Relaxed structures: Cmce KO(110) on P63mc BeO(11-20)

2 cells of KO(110) on 3 of BeO(11-20), with [1-10] along [1-100]; the film is strained by +2.0% and −3.0% in the plane and +0.5% along its normal. The learned potential PET-MAD placed the film on the substrate, for up to three pairs of terminations. DFT then relaxed up to 6 Å on each side of the interface, with the rest of the substrate held and the rest of the film rigid, and the same atoms of each slab alone.

The interface (72 Be, 32 K and 104 O atoms), relaxed in r2SCAN+rVV10:
208
Lattice="0 4.657 0 -13.0987 0 0 0 0 48" pbc="T T F"
O -10.342 0.756 6.902
O -5.976 0.756 6.902
O -1.61 0.756 6.902
O -12.526 3.904 6.903
O -8.159 3.904 6.903
O -3.793 3.904 6.903
Be -8.84 0.61 7.083
Be -4.474 0.61 7.083
Be -0.107 0.61 7.083
Be -11.024 4.052 7.083
Be -6.658 4.052 7.083
Be -2.291 4.052 7.083
O -12.561 1.551 8.198
Be -10.913 1.57 8.166
O -8.194 1.551 8.198
Be -6.546 1.57 8.166
O -3.828 1.551 8.198
Be -2.18 1.57 8.166
Be -13.096 3.09 8.166
O -10.378 3.108 8.197
Be -8.73 3.09 8.166
O -6.012 3.108 8.197
Be -4.364 3.09 8.166
O -1.646 3.108 8.197
O -10.383 0.781 9.556
Be -8.737 0.772 9.572
O -6.017 0.781 9.556
Be -4.371 0.772 9.572
O -1.651 0.781 9.556
Be -0.004 0.772 9.572
O -12.566 3.877 9.556
Be -10.92 3.886 9.572
O -8.2 3.877 9.556
Be -6.554 3.886 9.572
O -3.833 3.877 9.556
Be -2.188 3.886 9.572
O -12.566 1.552 10.893
Be -10.916 1.552 10.893
O -8.2 1.552 10.893
Be -6.549 1.552 10.893
O -3.833 1.552 10.893
Be -2.183 1.552 10.893
O -10.383 3.105 10.893
Be -8.733 3.105 10.893
O -6.016 3.105 10.893
Be -4.366 3.105 10.893
O -1.65 3.105 10.893
Be 0 3.105 10.893
O -10.383 0.776 12.238
Be -8.733 0.776 12.238
O -6.016 0.776 12.238
Be -4.366 0.776 12.238
O -1.65 0.776 12.238
Be 0 0.776 12.238
O -12.566 3.881 12.238
Be -10.916 3.881 12.238
O -8.2 3.881 12.238
Be -6.549 3.881 12.238
O -3.833 3.881 12.238
Be -2.183 3.881 12.238
O -12.566 1.552 13.582
Be -10.916 1.552 13.582
O -8.2 1.552 13.582
Be -6.549 1.552 13.582
O -3.833 1.552 13.582
Be -2.183 1.552 13.582
O -10.383 3.105 13.582
Be -8.733 3.105 13.582
O -6.016 3.105 13.582
Be -4.366 3.105 13.582
O -1.65 3.105 13.582
Be 0 3.105 13.582
O -10.383 0.776 14.926
Be -8.733 0.776 14.926
O -6.016 0.776 14.926
Be -4.366 0.776 14.926
O -1.65 0.776 14.926
Be 0 0.776 14.926
O -12.566 3.881 14.926
Be -10.916 3.881 14.926
O -8.2 3.881 14.926
Be -6.549 3.881 14.926
O -3.833 3.881 14.926
Be -2.183 3.881 14.926
O -12.566 1.552 16.271
Be -10.916 1.552 16.271
O -8.2 1.552 16.271
Be -6.549 1.552 16.271
O -3.833 1.552 16.271
Be -2.183 1.552 16.271
O -10.383 3.105 16.271
Be -8.733 3.105 16.271
O -6.016 3.105 16.271
Be -4.366 3.105 16.271
O -1.65 3.105 16.271
Be 0 3.105 16.271
O -10.38 0.771 17.607
Be -8.725 0.767 17.618
O -6.012 0.773 17.613
Be -4.364 0.781 17.619
O -1.654 0.786 17.628
Be -0.011 0.781 17.614
O -12.561 3.889 17.601
Be -10.908 3.878 17.615
O -8.203 3.87 17.624
Be -6.561 3.878 17.618
O -3.832 3.886 17.609
Be -2.182 3.891 17.615
Be -10.917 1.554 18.911
Be -6.555 1.552 18.933
Be -4.372 3.106 18.917
O -1.647 3.129 18.95
Be -0.004 3.111 18.907
O -8.195 1.529 18.951
O -12.57 1.556 18.951
O -3.836 1.556 18.964
Be -2.182 1.572 19.003
O -10.385 3.102 18.961
Be -8.723 3.087 19.008
O -6.018 3.109 18.958
Be -8.717 0.717 20.328
O -10.39 0.782 20.303
O -6.007 0.783 20.319
Be -4.344 0.765 20.347
Be -0.04 0.754 20.34
O -8.201 3.846 20.347
O -12.551 3.889 20.28
Be -10.883 3.898 20.336
Be -6.596 3.906 20.346
O -3.838 3.88 20.307
Be -2.177 3.934 20.329
O -1.654 0.815 20.364
Be -11.081 1.785 21.291
Be -4.52 2.876 21.307
Be -0.155 2.936 21.305
Be -6.699 1.719 21.404
O -8.171 1.457 21.599
O -12.55 1.596 21.603
O -3.821 1.578 21.642
O -5.994 3.084 21.625
O -1.608 3.183 21.587
O -10.395 3.088 21.654
Be -2.222 1.734 21.859
Be -8.834 2.829 21.934
K -9.881 0.536 23.543
O -2.063 1.702 23.529
K -3.225 4.2 23.525
O -8.68 3.013 23.555
K -6.514 4.297 24.043
K -13.001 3.36 24.171
O -7.774 2.069 24.273
O -1.249 0.902 24.474
O -11.09 0.018 25.798
O -4.515 4.601 25.805
K -3.293 2.196 25.851
K -9.811 2.457 25.915
K -6.641 1.493 26.641
O -11.927 3.75 26.64
O -5.435 3.766 26.642
K -0.065 1.36 26.729
O -8.677 2.265 28.247
O -2.126 2.25 28.232
K -9.908 4.612 28.24
K -3.358 4.562 28.201
O -7.82 1.38 29.104
O -1.27 1.38 29.104
K -6.576 3.688 29.078
K -0.026 3.688 29.078
K -9.858 2.169 30.616
K -3.309 2.169 30.616
O -11.078 4.495 30.628
O -4.529 4.495 30.628
K -6.624 1.273 31.491
K -0.075 1.273 31.491
O -11.953 3.603 31.48
O -5.404 3.603 31.48
O -8.655 2.057 33.007
O -2.106 2.057 33.007
K -9.9 4.405 33.03
K -3.351 4.405 33.03
O -7.82 1.21 33.924
O -1.27 1.21 33.924
K -6.576 3.518 33.898
K -0.026 3.518 33.898
K -9.858 1.999 35.436
K -3.309 1.999 35.436
O -11.078 4.325 35.449
O -4.529 4.325 35.449
K -6.624 1.104 36.312
K -0.075 1.104 36.312
O -11.953 3.434 36.3
O -5.404 3.434 36.3
K -9.889 4.269 37.839
K -3.34 4.269 37.839
O -8.676 1.93 37.905
O -2.126 1.93 37.905
K -6.576 3.374 38.655
K -0.026 3.374 38.655
O -7.811 1.053 38.781
O -1.261 1.053 38.781
O -11.088 4.194 40.173
O -4.538 4.194 40.173
K -9.861 1.925 40.297
K -3.311 1.925 40.297
O -11.977 3.272 40.962
O -5.428 3.272 40.962
K -12.963 0.956 41.147
K -6.414 0.956 41.147

The strained slab of Cmce KO(110) alone (32 K and 32 O atoms), relaxed in r2SCAN+rVV10:
64
Lattice="0 4.657 0 -13.0987 0 0 0 0 32" pbc="T T F"
K -9.686 0.127 7.108
K -3.128 0.123 7.108
O -8.703 2.471 7.318
O -2.145 2.466 7.317
K -6.588 3.808 7.983
K -0.03 3.802 7.984
O -7.818 1.524 8.08
O -1.262 1.52 8.084
O -11.087 0.008 9.492
O -4.539 0.009 9.487
K -9.856 2.344 9.61
K -3.305 2.346 9.607
K -6.621 1.458 10.429
K -0.071 1.455 10.432
O -11.95 3.793 10.363
O -5.402 3.795 10.36
K -9.9 4.624 11.933
K -3.351 4.623 11.931
O -8.668 2.299 11.984
O -2.119 2.298 11.983
O -7.812 1.416 12.842
O -1.263 1.416 12.842
K -6.568 3.724 12.816
K -0.019 3.724 12.816
K -9.85 2.205 14.354
K -3.301 2.205 14.354
O -11.07 4.531 14.366
O -4.521 4.531 14.366
K -6.617 1.31 15.229
K -0.067 1.31 15.229
O -11.945 3.64 15.218
O -5.396 3.64 15.218
O -8.648 2.094 16.745
O -2.098 2.094 16.745
K -9.893 4.441 16.768
K -3.344 4.441 16.768
K -6.568 3.554 17.636
K -0.019 3.554 17.636
O -7.812 1.246 17.662
O -1.263 1.246 17.662
K -9.85 2.035 19.174
K -3.301 2.035 19.174
O -11.07 4.361 19.186
O -4.521 4.361 19.186
K -6.617 1.14 20.05
K -0.067 1.14 20.05
O -11.945 3.47 20.038
O -5.396 3.47 20.038
O -8.668 1.966 21.643
O -2.119 1.966 21.643
K -9.882 4.305 21.577
K -3.332 4.305 21.577
K -6.568 3.41 22.393
K -0.019 3.41 22.393
O -7.803 1.089 22.519
O -1.254 1.089 22.519
O -11.08 4.231 23.911
O -4.531 4.231 23.911
K -9.853 1.961 24.035
K -3.304 1.961 24.035
O -11.97 3.308 24.7
O -5.421 3.308 24.7
K -12.956 0.992 24.885
K -6.406 0.992 24.885
